Relaxed structures from a DFT study of a vacancy of O next to a vacancy of Zn in InGaZnO4 (P2/m)

They can include metastable forms and reference structures, such as a clean host or a free molecule. Learned potentials proposed many of the starting structures, and made any amorphous part.

A periodic cell (Ga24In24O95Zn23, charge +1, net moment 1 μB), relaxed in HSE06:
166
Lattice="-6.6269 -7.6318 8.5523 -6.6422 7.5823 -8.6074 -3.3892 -9.5682 -8.6349" pbc="T T T"
O -9.961 -1.889 -14.923
O -13.404 -5.849 -12.789
O -6.672 -5.802 -12.765
O -8.36 -2.917 -12.835
O -10 -5.796 -12.694
O -11.642 -2.916 -12.747
O -10.004 -0.02 -12.739
O -8.312 2.764 -12.715
In -11.678 -4.836 -11.761
In -8.359 -4.82 -11.728
In -10.004 -2.002 -11.702
In -6.708 -1.958 -11.729
In -8.325 0.902 -11.594
O -11.714 -6.743 -10.715
O -6.726 -3.873 -10.683
O -8.365 -1.037 -10.681
O -8.364 -6.726 -10.571
O -10.014 -3.886 -10.58
Zn -11.604 -6.706 -8.742
Zn -5.263 -6.625 -8.663
Zn -6.717 -3.824 -8.707
Zn -8.342 -1.001 -8.691
Ga -8.402 -6.734 -8.636
Ga -14.744 -6.623 -8.646
Ga -10.013 -3.868 -8.64
Ga -5.037 -0.984 -8.612
Ga -6.684 1.862 -8.575
O -13.284 -7.727 -8.431
O -6.821 -7.748 -8.428
O -8.409 -4.852 -8.425
O -10.06 -1.991 -8.423
O -6.734 3.738 -8.387
O -9.971 -7.672 -8.32
O -11.615 -4.782 -8.323
O -4.982 -4.74 -8.314
O -6.632 -1.909 -8.295
O -8.288 0.932 -8.3
O -15.184 -6.852 -6.764
O -4.891 -6.734 -6.563
O -13.351 -9.598 -6.46
O -6.761 -9.605 -6.451
O -8.392 -6.741 -6.466
O -10.031 -3.882 -6.465
O -3.395 -3.873 -6.474
O -9.955 -9.548 -6.362
O -11.599 -6.673 -6.358
O -6.605 -3.829 -6.357
O -11.677 -1.027 -6.427
O -5.051 -1.014 -6.443
O -6.706 1.827 -6.435
O -8.36 4.663 -6.362
Ga -14.99 -10.531 -6.316
O -13.237 -3.822 -6.322
O -8.261 -0.969 -6.338
O -9.933 1.866 -6.298
O -4.923 4.75 -6.263
Ga -8.35 -10.533 -6.177
Zn -5 -10.514 -6.228
Ga -9.992 -7.67 -6.166
Ga -4.993 -4.798 -6.174
Zn -11.667 -10.548 -6.098
Zn -13.302 -7.69 -6.123
Zn -6.703 -7.69 -6.094
Ga -11.624 -4.797 -6.15
Zn -8.332 -4.806 -6.08
Zn -9.972 -1.954 -6.061
Ga -6.647 -1.938 -6.148
Zn -3.346 -1.92 -6.07
Ga -8.304 0.91 -6.127
Zn -6.643 3.773 -6.054
Ga -3.385 -7.696 -5.966
Zn -4.992 0.922 -6.043
O -8.363 -10.525 -4.224
O -10.002 -7.671 -4.226
O -5.007 -4.86 -4.248
O -11.639 -4.815 -4.209
O -6.66 -1.959 -4.204
O -13.287 -1.93 -4.168
O -8.319 0.899 -4.183
O -10.002 -13.378 -4.075
O -11.632 -10.531 -4.105
O -13.328 -7.637 -4.149
O -6.621 -7.622 -4.121
O -8.302 -4.799 -4.095
O -9.938 -1.953 -4.07
O -3.343 -1.948 -4.084
O -4.968 0.928 -4.057
O -11.66 0.888 -3.989
In -6.668 -9.567 -3.162
In -11.676 -12.431 -3.092
In -8.356 -12.407 -3.113
In -10.001 -9.567 -3.107
In -11.652 -6.724 -3.115
In -8.328 -6.718 -3.117
In -13.297 -3.882 -3.115
In -9.967 -3.877 -3.069
In -6.663 -3.859 -3.097
In -3.354 -3.865 -3.106
In -8.295 -1.007 -3.067
In -5.008 -0.996 -3.075
In -9.952 1.841 -3.055
In -6.642 1.868 -3.068
In -5.028 -6.702 -3.003
In -11.576 -1.053 -3.032
In -1.733 -1.016 -3.042
In -3.336 1.874 -3.028
O -6.699 -11.482 -2.125
O -8.331 -8.631 -2.122
O -9.996 -5.798 -2.097
O -3.375 -5.738 -2.051
O -11.651 -2.951 -2.081
O -5.02 -2.932 -2.091
O -6.665 -0.047 -2.069
O -11.67 -14.385 -2.024
O -9.988 -11.482 -1.972
O -11.667 -8.624 -2.006
O -5.017 -8.621 -1.968
O -13.294 -5.772 -1.98
O -6.677 -5.75 -1.959
O -8.304 -2.911 -1.954
O -1.696 -2.917 -1.969
O -8.435 -14.373 -1.855
O -9.946 -0.04 -1.947
O -3.345 -0.038 -1.948
Zn -6.614 -11.384 -0.157
Zn -8.318 -8.592 -0.139
Zn -9.976 -5.758 -0.112
Zn -3.352 -5.732 -0.058
Zn -11.648 -2.872 -0.088
Zn -4.99 -2.903 -0.098
Zn -6.639 -0.045 -0.079
Ga -9.992 -11.452 -0.045
Ga -5.018 -8.596 -0.023
Ga -6.678 -5.754 -0.012
Ga -8.327 -2.914 -0.006
Ga -1.697 -2.873 -0.011
Ga -9.955 -0.075 0.002
Ga -3.335 -0.079 0.003
O -10.037 -9.575 0.149
O -8.321 -12.372 0.18
O -11.694 -6.742 0.161
O -5.07 -6.724 0.175
O -6.709 -3.885 0.204
O -1.793 -1.054 0.221
O -8.336 -1.036 0.192
O -6.619 -9.494 0.307
O -8.268 -6.675 0.308
O -9.924 -3.838 0.3
O -3.291 -3.813 0.338
O -11.492 -0.997 0.333
O -4.953 -0.976 0.312
O -6.685 -5.773 2.197
O -8.34 -2.919 2.165
O -8.248 -8.567 2.287
O -9.889 -5.728 2.288
O -4.927 -2.849 2.304
Zn -8.316 -12.406 2.474
Ga -6.634 -9.523 2.475
Ga -8.285 -6.691 2.467
Ga -9.94 -3.84 2.453
Zn -6.638 -3.828 2.542
Ga -3.317 -3.822 2.476
Zn -4.995 -6.692 2.588
O -8.275 -6.709 4.453
In -6.66 -5.691 5.529
O -6.678 -7.667 6.548

A periodic cell (Ga24In24O95Zn23, charge +2), relaxed in HSE06:
166
Lattice="-6.6269 -7.6318 8.5523 -6.6422 7.5823 -8.6074 -3.3892 -9.5682 -8.6349" pbc="T T T"
O -9.945 -1.913 -14.942
Ga -8.423 -2.891 -14.578
O -6.702 -5.776 -12.765
O -9.948 -5.77 -12.698
O -11.618 -2.895 -12.738
O -8.361 -2.921 -12.714
O -10.002 -0.049 -12.73
O -8.308 2.761 -12.704
In -11.67 -4.827 -11.791
In -8.359 -4.843 -11.605
In -10.033 -1.989 -11.597
In -6.692 -1.945 -11.618
In -8.324 0.894 -11.604
O -11.688 -6.721 -10.738
O -6.703 -3.884 -10.64
O -8.37 -1.022 -10.637
O -8.347 -6.753 -10.549
O -10.031 -3.891 -10.54
Zn -11.606 -6.685 -8.769
Ga -14.764 -6.606 -8.651
Zn -5.254 -6.642 -8.662
Zn -6.707 -3.836 -8.657
Ga -8.405 -6.748 -8.607
Ga -10.028 -3.87 -8.595
Zn -8.346 -0.995 -8.644
Ga -5.027 -0.972 -8.591
Ga -6.675 1.864 -8.576
O -6.816 -7.757 -8.429
O -13.292 -7.699 -8.442
O -8.417 -4.859 -8.43
O -10.075 -1.984 -8.41
O -6.751 3.744 -8.392
O -9.992 -7.67 -8.32
O -11.644 -4.777 -8.293
O -4.968 -4.761 -8.307
O -6.622 -1.907 -8.3
O -8.283 0.946 -8.275
O -15.196 -6.859 -6.768
O -13.513 -9.672 -6.631
O -4.892 -6.754 -6.555
O -8.406 -6.749 -6.476
O -10.037 -3.89 -6.466
O -3.397 -3.879 -6.469
O -9.999 -9.555 -6.372
O -6.788 -9.602 -6.43
O -11.634 -6.694 -6.354
O -6.601 -3.835 -6.371
O -11.681 -1.02 -6.401
O -5.052 -1.003 -6.448
O -6.679 1.847 -6.439
O -4.931 4.861 -6.396
O -13.246 -3.8 -6.272
O -8.256 -0.969 -6.342
O -9.935 1.866 -6.278
O -8.362 4.653 -6.315
Ga -8.378 -10.53 -6.185
Zn -5.028 -10.523 -6.23
Zn -13.337 -7.726 -6.152
Ga -10.017 -7.674 -6.178
Ga -11.644 -4.807 -6.154
Ga -4.988 -4.812 -6.173
Ga -6.641 -1.94 -6.15
Zn -11.729 -10.53 -6.131
Zn -6.71 -7.691 -6.091
Zn -8.333 -4.812 -6.079
Zn -9.973 -1.954 -6.056
Zn -3.353 -1.926 -6.088
Ga -8.288 0.924 -6.145
Zn -6.641 3.787 -6.055
Ga -3.39 -7.709 -5.959
Zn -4.977 0.93 -6.035
O -6.771 -13.418 -4.182
O -8.38 -10.52 -4.232
O -13.342 -7.688 -4.17
O -10.006 -7.673 -4.239
O -5.01 -4.872 -4.246
O -11.639 -4.83 -4.218
O -6.642 -1.971 -4.21
O -8.276 0.916 -4.211
O -10.009 -13.342 -4.086
O -11.685 -10.503 -4.129
O -6.621 -7.62 -4.12
O -8.289 -4.805 -4.101
O -9.922 -1.958 -4.071
O -3.372 -1.977 -4.098
O -13.278 -1.884 -4.098
O -4.933 0.921 -4.047
O -11.671 0.888 -3.948
In -6.675 -9.564 -3.179
In -11.681 -12.415 -3.111
In -8.354 -12.386 -3.107
In -10.012 -9.564 -3.132
In -11.655 -6.728 -3.138
In -8.329 -6.724 -3.125
In -13.284 -3.89 -3.108
In -9.953 -3.892 -3.084
In -6.659 -3.866 -3.089
In -3.362 -3.886 -3.103
In -1.767 -1.059 -3.102
In -8.259 -1.006 -3.102
In -5.002 -1.005 -3.062
In -9.922 1.855 -3.093
In -6.621 1.871 -3.083
In -5.033 -6.705 -3
In -11.53 -1.06 -3.008
In -3.312 1.869 -3.018
O -6.69 -11.467 -2.133
O -8.338 -8.634 -2.131
O -9.989 -5.812 -2.105
O -11.618 -3.016 -2.086
O -5.016 -2.942 -2.079
O -6.642 -0.046 -2.074
O -11.637 -14.404 -2.027
O -10.005 -11.464 -1.978
O -11.653 -8.612 -1.992
O -13.293 -5.791 -1.983
O -6.682 -5.755 -1.951
O -3.374 -5.752 -2.046
O -8.296 -2.912 -1.954
O -1.695 -2.902 -1.976
O -9.808 0.01 -1.996
O -8.43 -14.333 -1.866
O -5.044 -8.61 -1.939
O -3.297 -0.06 -1.948
O -12.507 -0.305 -1.279
Zn -6.622 -11.363 -0.169
Zn -8.322 -8.585 -0.162
O -11.705 -0.822 -0.171
Zn -9.971 -5.75 -0.132
Zn -3.356 -5.735 -0.053
Zn -11.676 -2.886 -0.109
Zn -4.994 -2.902 -0.083
Ga -9.964 -0.013 -0.089
Zn -6.666 -0.043 -0.088
Ga -9.995 -11.449 -0.047
Ga -5.035 -8.586 0.01
Ga -6.682 -5.751 -0.013
Ga -8.337 -2.91 -0.018
Ga -1.712 -2.869 -0.023
Ga -3.345 -0.086 0.013
O -8.321 -12.357 0.184
O -10.028 -9.571 0.17
O -11.679 -6.727 0.169
O -5.079 -6.715 0.199
O -6.725 -3.885 0.218
O -8.391 -1.028 0.194
O -6.639 -9.482 0.34
O -8.271 -6.674 0.336
O -9.946 -3.823 0.311
O -3.291 -3.818 0.343
O -1.833 -1.076 0.277
O -4.975 -0.965 0.308
O -6.685 -5.762 2.238
O -8.355 -2.9 2.163
O -9.869 -5.708 2.342
O -4.932 -2.845 2.287
O -8.253 -8.554 2.366
Zn -8.318 -12.398 2.48
Ga -6.638 -9.508 2.5
Ga -8.272 -6.683 2.473
Ga -9.948 -3.815 2.451
Zn -6.647 -3.81 2.529
Ga -3.324 -3.822 2.474
Zn -4.995 -6.684 2.615
O -8.197 -6.74 4.546
In -6.612 -5.64 5.52

A periodic cell (Ga24In24O95Zn23, charge +1, net moment 1 μB), relaxed in HSE06:
166
Lattice="-6.6269 -7.6318 8.5523 -6.6422 7.5823 -8.6074 -3.3892 -9.5682 -8.6349" pbc="T T T"
O -9.936 -1.899 -14.917
Ga -8.419 -2.884 -14.57
O -13.372 -5.813 -12.828
O -6.711 -5.767 -12.78
O -9.949 -5.767 -12.697
O -11.615 -2.899 -12.735
O -8.359 -2.922 -12.705
O -10.014 -0.064 -12.682
O -8.308 2.775 -12.667
In -11.669 -4.828 -11.773
In -8.356 -4.842 -11.603
In -10.033 -1.991 -11.584
In -6.688 -1.946 -11.607
In -8.323 0.892 -11.598
O -11.683 -6.725 -10.727
O -6.7 -3.883 -10.64
O -8.366 -1.027 -10.621
O -8.341 -6.751 -10.547
O -10.028 -3.896 -10.534
Ga -13.38 -9.554 -8.73
Zn -11.688 -6.71 -8.744
Zn -6.687 -3.866 -8.654
Ga -8.369 -6.75 -8.602
Zn -5.011 -6.726 -8.649
Ga -10.032 -3.888 -8.589
Zn -8.339 -1.009 -8.634
Ga -5.02 -0.987 -8.583
Ga -6.669 1.859 -8.574
O -13.418 -7.685 -8.465
O -6.744 -7.72 -8.435
O -8.412 -4.859 -8.421
O -10.074 -1.998 -8.4
O -6.739 3.739 -8.399
O -9.992 -7.646 -8.326
O -11.65 -4.785 -8.286
O -4.967 -4.78 -8.288
O -6.615 -1.924 -8.291
O -8.275 0.938 -8.269
O -13.512 -9.668 -6.624
O -15.138 -6.824 -6.576
O -8.395 -6.758 -6.477
O -4.889 -6.742 -6.473
O -10.039 -3.905 -6.458
O -9.998 -9.553 -6.38
O -6.779 -9.587 -6.424
O -11.641 -6.71 -6.365
O -3.396 -3.879 -6.433
O -11.687 -1.036 -6.412
O -5.048 -1.004 -6.437
O -6.675 1.85 -6.436
O -8.343 4.665 -6.365
O -4.931 4.868 -6.397
O -13.255 -3.815 -6.263
O -6.6 -3.837 -6.348
O -8.252 -0.972 -6.34
O -9.931 1.868 -6.299
Ga -8.369 -10.516 -6.19
Zn -5.016 -10.504 -6.228
Ga -10.014 -7.671 -6.189
Ga -11.653 -4.82 -6.161
Ga -4.983 -4.814 -6.157
Zn -11.736 -10.517 -6.134
Zn -13.365 -7.708 -6.146
Zn -6.683 -7.673 -6.088
Zn -8.328 -4.819 -6.08
Zn -9.972 -1.965 -6.066
Ga -6.637 -1.946 -6.145
Zn -3.351 -1.938 -6.076
Ga -8.285 0.924 -6.142
Zn -6.633 3.791 -6.051
Zn -4.973 0.929 -6.029
Ga -3.366 -7.689 -5.923
O -8.375 -10.517 -4.238
O -10.002 -7.675 -4.243
O -5.011 -4.86 -4.215
O -11.638 -4.842 -4.221
O -6.639 -1.964 -4.202
O -8.276 0.922 -4.212
O -10.015 -13.319 -4.131
O -11.686 -10.498 -4.133
O -13.329 -7.695 -4.143
O -6.622 -7.622 -4.104
O -8.285 -4.81 -4.097
O -9.914 -1.965 -4.082
O -3.365 -1.967 -4.083
O -13.28 -1.891 -4.104
O -11.67 0.869 -3.984
O -4.93 0.931 -4.042
In -6.673 -9.567 -3.17
In -11.678 -12.414 -3.117
In -8.344 -12.391 -3.122
In -10.009 -9.57 -3.13
In -11.651 -6.735 -3.133
In -8.327 -6.729 -3.117
In -13.284 -3.891 -3.1
In -9.951 -3.897 -3.094
In -6.655 -3.862 -3.081
In -3.359 -3.878 -3.08
In -1.755 -1.052 -3.088
In -8.26 -0.999 -3.101
In -4.996 -0.995 -3.055
In -9.932 1.871 -3.09
In -6.622 1.877 -3.07
In -5.033 -6.704 -2.982
In -11.526 -1.061 -3.027
In -3.302 1.88 -3.014
O -11.636 -14.386 -2.073
O -6.69 -11.463 -2.131
O -8.342 -8.638 -2.124
O -9.988 -5.814 -2.102
O -11.61 -3.022 -2.098
O -5.017 -2.927 -2.065
O -6.641 -0.042 -2.071
O -8.364 -14.306 -2.006
O -10.008 -11.464 -1.989
O -11.643 -8.618 -1.981
O -13.286 -5.795 -1.974
O -3.373 -5.751 -2.027
O -8.298 -2.909 -1.955
O -1.686 -2.887 -1.958
O -9.814 0.008 -2.009
O -5.051 -8.619 -1.923
O -6.685 -5.751 -1.938
O -3.289 -0.046 -1.948
O -12.51 -0.331 -1.297
Zn -6.672 -11.43 -0.156
Zn -8.323 -8.605 -0.152
O -11.71 -0.84 -0.184
Ga -8.419 -14.311 -0.062
Zn -9.968 -5.756 -0.128
Zn -11.672 -2.889 -0.12
Zn -4.988 -2.88 -0.072
Zn -6.669 -0.023 -0.084
Ga -9.995 -11.479 -0.047
Ga -5.045 -8.609 0.02
Ga -6.683 -5.751 0
Zn -3.354 -5.741 -0.038
Ga -8.342 -2.894 -0.018
Ga -1.702 -2.857 0.001
Ga -3.326 -0.049 0.016
O -8.362 -12.415 0.175
O -10.029 -9.592 0.178
O -11.674 -6.738 0.177
O -5.082 -6.729 0.206
O -6.726 -3.876 0.218
O -8.404 -1.007 0.183
O -6.647 -9.521 0.342
O -8.272 -6.685 0.333
O -9.947 -3.825 0.305
O -3.288 -3.815 0.338
O -1.827 -1.057 0.278
O -4.962 -0.934 0.303
O -8.361 -2.887 2.143
O -6.686 -5.759 2.218
O -9.866 -5.706 2.334
O -4.922 -2.831 2.263
O -8.254 -8.559 2.357
Ga -9.95 -3.809 2.445
Zn -8.321 -12.428 2.495
Ga -6.645 -9.526 2.493
Ga -8.271 -6.688 2.476
Zn -6.646 -3.796 2.504
Ga -3.31 -3.812 2.46
Zn -4.993 -6.692 2.596
O -8.191 -6.743 4.53
In -6.596 -5.618 5.486

A periodic cell (Ga24In24O95Zn23, charge +2), relaxed in HSE06:
166
Lattice="-6.6269 -7.6318 8.5523 -6.6422 7.5823 -8.6074 -3.3892 -9.5682 -8.6349" pbc="T T T"
O -9.962 -1.927 -14.933
Ga -8.41 -2.9 -14.581
O -13.353 -5.8 -12.819
O -6.713 -5.768 -12.783
O -9.994 -5.76 -12.706
O -11.628 -2.904 -12.666
O -8.374 -2.912 -12.712
O -10.003 -0.058 -12.726
O -8.311 2.758 -12.717
In -11.671 -4.839 -11.698
In -8.359 -4.841 -11.633
In -10.017 -1.979 -11.556
In -6.678 -1.955 -11.629
In -8.321 0.899 -11.608
O -11.704 -6.759 -10.722
O -6.7 -3.889 -10.651
O -8.368 -6.744 -10.56
O -8.347 -1.015 -10.636
O -10.016 -3.899 -10.534
Zn -11.589 -6.704 -8.752
Ga -14.748 -6.627 -8.653
Zn -5.252 -6.624 -8.677
Zn -6.7 -3.833 -8.67
Ga -6.812 -9.582 -8.642
Ga -8.413 -6.722 -8.619
Ga -10.014 -3.866 -8.584
Zn -8.336 -1.003 -8.641
Ga -5.022 -0.993 -8.596
Ga -6.666 1.829 -8.594
Ga -8.332 4.599 -8.637
O -13.267 -7.714 -8.397
O -6.828 -7.72 -8.397
O -8.405 -4.852 -8.416
O -10.059 -1.988 -8.438
O -6.711 3.706 -8.374
O -9.97 -7.679 -8.311
O -11.612 -4.8 -8.315
O -4.966 -4.753 -8.294
O -6.619 -1.912 -8.29
O -8.278 0.94 -8.29
O -15.19 -6.887 -6.768
O -13.469 -9.682 -6.56
O -4.887 -6.756 -6.556
O -6.712 -9.648 -6.521
O -8.395 -6.749 -6.452
O -10.035 -3.88 -6.466
O -3.393 -3.866 -6.453
O -11.682 -1.025 -6.461
O -8.359 4.74 -6.471
O -13.242 -3.845 -6.362
O -6.603 -3.835 -6.36
O -5.042 -1.016 -6.431
O -6.693 1.846 -6.424
O -9.959 -9.555 -6.349
O -11.609 -6.699 -6.344
O -8.26 -0.97 -6.342
O -9.906 1.894 -6.315
O -4.935 4.838 -6.346
Ga -8.354 -10.545 -6.173
Ga -9.996 -7.675 -6.152
Ga -11.632 -4.814 -6.155
Ga -4.984 -4.802 -6.17
Zn -11.684 -10.552 -6.107
Zn -13.322 -7.722 -6.138
Zn -6.698 -7.694 -6.087
Zn -8.33 -4.809 -6.063
Ga -6.64 -1.942 -6.142
Ga -8.292 0.918 -6.14
Zn -6.644 3.786 -6.058
Zn -5.001 -10.503 -6.022
Ga -3.389 -7.71 -5.954
Zn -9.985 -1.946 -6.035
Zn -3.333 -1.917 -6.039
Zn -4.985 0.923 -6.045
O -8.338 -10.524 -4.231
O -13.334 -7.685 -4.165
O -9.999 -7.677 -4.218
O -5.005 -4.862 -4.245
O -11.639 -4.822 -4.221
O -13.293 -1.985 -4.226
O -6.655 -1.96 -4.204
O -8.294 0.904 -4.201
O -9.993 -13.427 -4.055
O -11.658 -10.526 -4.117
O -6.624 -7.647 -4.119
O -8.307 -4.79 -4.087
O -9.974 -1.926 -4.059
O -3.297 -1.922 -4.051
O -11.597 0.936 -4.057
O -4.955 0.927 -4.055
In -11.665 -12.452 -3.109
In -8.356 -12.429 -3.116
In -9.999 -9.575 -3.117
In -6.685 -9.562 -3.091
In -11.65 -6.725 -3.132
In -8.332 -6.71 -3.103
In -13.292 -3.879 -3.142
In -9.98 -3.854 -3.076
In -6.665 -3.855 -3.09
In -3.342 -3.852 -3.11
In -8.302 -1.002 -3.094
In -4.989 -0.997 -3.078
In -9.94 1.856 -3.117
In -6.635 1.866 -3.093
In -3.324 1.88 -3.052
In -5.032 -6.694 -3.006
In -11.656 -0.997 -3.042
In -1.65 -0.967 -3.039
O -6.712 -11.494 -2.101
O -8.349 -8.625 -2.109
O -10.009 -5.778 -2.101
O -3.367 -5.736 -2.059
O -11.666 -2.938 -2.088
O -5.012 -2.928 -2.096
O -6.661 -0.051 -2.08
O -11.687 -14.384 -2.034
O -9.989 -11.483 -1.986
O -11.653 -8.618 -1.997
O -13.29 -5.779 -1.993
O -6.677 -5.748 -1.959
O -8.311 -2.892 -1.956
O -9.931 -0.009 -1.965
O -8.398 -14.373 -1.86
O -5.035 -8.599 -1.932
O -1.677 -2.91 -1.939
O -3.326 -0.03 -1.912
Ga -9.991 -11.454 -0.052
Zn -6.624 -11.399 -0.123
Zn -8.329 -8.589 -0.116
Zn -9.977 -5.751 -0.118
Zn -3.354 -5.75 -0.069
Zn -11.64 -2.936 -0.122
Zn -5.007 -2.909 -0.109
Ga -9.885 -0.012 -0.067
Zn -6.644 -0.036 -0.102
Ga -5.026 -8.589 0.026
Ga -6.683 -5.749 0
Ga -8.319 -2.909 -0.018
O -10.038 -9.588 0.148
O -8.338 -12.385 0.191
O -11.685 -6.752 0.164
O -5.068 -6.712 0.182
O -6.715 -3.874 0.186
O -1.811 -1.067 0.193
O -11.503 -0.958 0.16
O -8.337 -1.023 0.211
O -6.629 -9.502 0.301
O -8.281 -6.666 0.292
O -9.927 -3.814 0.3
O -3.306 -3.82 0.328
O -4.973 -0.977 0.32
O -6.695 -5.767 2.154
O -8.336 -2.917 2.165
O -8.254 -8.556 2.255
O -9.911 -5.697 2.255
O -4.933 -2.853 2.295
Ga -9.945 -3.818 2.445
Zn -8.322 -12.409 2.469
Ga -6.645 -9.535 2.45
Ga -8.301 -6.676 2.456
Ga -3.317 -3.806 2.461
Zn -4.99 -6.673 2.565
Zn -6.642 -3.845 2.575
O -8.319 -6.676 4.404
In -6.648 -5.79 5.58
O -6.674 -7.679 6.537

A periodic cell (Ga24In24O95Zn23), relaxed in HSE06:
166
Lattice="-6.6269 -7.6318 8.5523 -6.6422 7.5823 -8.6074 -3.3892 -9.5682 -8.6349" pbc="T T T"
O -9.96 -1.896 -14.908
O -13.393 -5.838 -12.792
O -6.677 -5.801 -12.771
O -8.36 -2.918 -12.826
O -9.995 -5.801 -12.688
O -11.644 -2.911 -12.74
O -10.005 -0.018 -12.733
O -8.315 2.759 -12.722
In -11.678 -4.836 -11.768
In -8.354 -4.823 -11.728
In -10.006 -2.001 -11.696
In -8.324 0.906 -11.592
O -11.709 -6.745 -10.714
O -6.719 -3.879 -10.682
O -8.358 -1.038 -10.684
O -8.36 -6.728 -10.565
O -10.009 -3.889 -10.582
Zn -13.254 -3.817 -8.758
Zn -11.599 -6.712 -8.745
Zn -5.26 -6.637 -8.664
Zn -6.712 -3.828 -8.708
Zn -8.34 -1.007 -8.694
Ga -8.399 -6.734 -8.632
Ga -14.744 -6.632 -8.644
Ga -10.008 -3.866 -8.644
Ga -5.037 -0.989 -8.615
Ga -6.682 1.863 -8.582
O -13.275 -7.726 -8.402
O -6.825 -7.748 -8.399
O -8.406 -4.852 -8.42
O -10.053 -1.993 -8.439
O -6.735 3.737 -8.375
O -9.965 -7.675 -8.316
O -11.6 -4.791 -8.327
O -4.982 -4.747 -8.301
O -6.63 -1.914 -8.29
O -8.28 0.925 -8.315
O -15.19 -6.858 -6.762
O -4.891 -6.735 -6.553
O -8.399 -6.73 -6.453
O -10.031 -3.868 -6.46
O -3.396 -3.862 -6.464
O -11.682 -1.029 -6.468
O -13.342 -9.597 -6.422
O -6.778 -9.598 -6.409
O -11.59 -6.674 -6.352
O -13.236 -3.843 -6.364
O -6.606 -3.828 -6.35
O -5.045 -1.02 -6.437
O -6.702 1.82 -6.443
Ga -14.983 -10.533 -6.308
O -9.956 -9.546 -6.343
O -8.265 -0.972 -6.336
O -9.914 1.87 -6.331
O -8.355 4.649 -6.33
Ga -8.355 -10.539 -6.159
Zn -5.012 -10.521 -6.231
Ga -9.989 -7.671 -6.152
Ga -11.619 -4.798 -6.153
Ga -4.991 -4.797 -6.168
O -4.927 4.747 -6.246
Zn -11.663 -10.556 -6.092
Zn -13.298 -7.688 -6.122
Zn -6.709 -7.684 -6.081
Zn -8.337 -4.797 -6.068
Ga -6.647 -1.938 -6.142
Ga -8.299 0.908 -6.128
Zn -6.64 3.766 -6.051
Ga -3.389 -7.703 -5.961
Zn -9.988 -1.942 -6.028
Zn -3.334 -1.912 -6.034
Zn -4.992 0.919 -6.043
O -8.372 -10.543 -4.205
O -10 -7.672 -4.213
O -11.637 -4.816 -4.217
O -5.003 -4.85 -4.242
O -13.297 -1.983 -4.222
O -6.66 -1.952 -4.2
O -8.299 0.903 -4.189
O -9.998 -13.433 -4.051
O -11.624 -10.549 -4.096
O -13.326 -7.634 -4.146
O -6.626 -7.613 -4.107
O -8.31 -4.784 -4.084
O -3.301 -1.917 -4.055
O -11.58 0.933 -4.052
O -4.971 0.93 -4.06
O -9.979 -1.918 -4.048
In -13.329 -9.597 -3.184
In -6.673 -9.57 -3.154
In -11.666 -12.461 -3.09
In -8.361 -12.437 -3.1
In -10 -9.576 -3.095
In -11.651 -6.718 -3.112
In -8.332 -6.707 -3.099
In -13.298 -3.871 -3.134
In -9.984 -3.847 -3.067
In -6.665 -3.849 -3.089
In -3.339 -3.845 -3.102
In -8.312 -0.997 -3.068
In -4.991 -0.99 -3.072
In -9.945 1.844 -3.07
In -6.637 1.866 -3.063
In -5.028 -6.693 -2.991
In -11.659 -0.989 -2.988
In -1.659 -0.967 -2.982
In -3.329 1.872 -3.037
O -6.7 -11.491 -2.12
O -8.334 -8.63 -2.116
O -10.004 -5.78 -2.096
O -3.369 -5.727 -2.05
O -11.666 -2.944 -2.082
O -5.016 -2.924 -2.089
O -6.664 -0.051 -2.068
O -11.682 -14.386 -2.02
O -9.99 -11.495 -1.965
O -11.672 -8.626 -2.009
O -5.015 -8.618 -1.967
O -13.293 -5.764 -1.985
O -6.677 -5.738 -1.956
O -8.307 -2.897 -1.954
O -1.689 -2.923 -1.958
O -9.935 -0.024 -1.931
O -3.357 -0.024 -1.93
O -8.412 -14.37 -1.847
Zn -8.32 -8.594 -0.123
Zn -9.983 -5.745 -0.106
Zn -3.347 -5.73 -0.052
Zn -11.657 -2.86 -0.102
Zn -4.991 -2.899 -0.091
Zn -6.638 -0.045 -0.081
Ga -9.995 -11.456 -0.041
Ga -5.017 -8.598 -0.014
Ga -6.679 -5.749 0.002
Ga -8.324 -2.908 -0.004
Ga -1.7 -2.876 -0.017
Ga -9.947 -0.072 0
Ga -3.347 -0.078 0.008
O -10.045 -9.581 0.135
O -11.698 -6.749 0.149
O -8.329 -12.379 0.188
O -5.067 -6.722 0.156
O -6.709 -3.876 0.191
O -8.328 -1.033 0.212
O -6.618 -9.506 0.286
O -8.276 -6.669 0.282
O -9.926 -3.819 0.293
O -3.295 -3.811 0.341
O -1.848 -1.082 0.284
O -4.963 -0.974 0.331
O -11.458 -1.009 0.368
O -8.25 -8.566 2.235
O -6.69 -5.779 2.155
O -9.91 -5.719 2.239
O -8.333 -2.93 2.173
O -4.933 -2.857 2.312
Ga -9.945 -3.837 2.448
Zn -8.318 -12.41 2.469
Ga -6.639 -9.535 2.464
Ga -8.3 -6.687 2.461
Ga -3.315 -3.823 2.479
Zn -4.987 -6.689 2.581
Zn -6.638 -3.848 2.578
O -8.333 -6.68 4.394
In -6.652 -5.79 5.562
O -6.679 -7.649 6.498
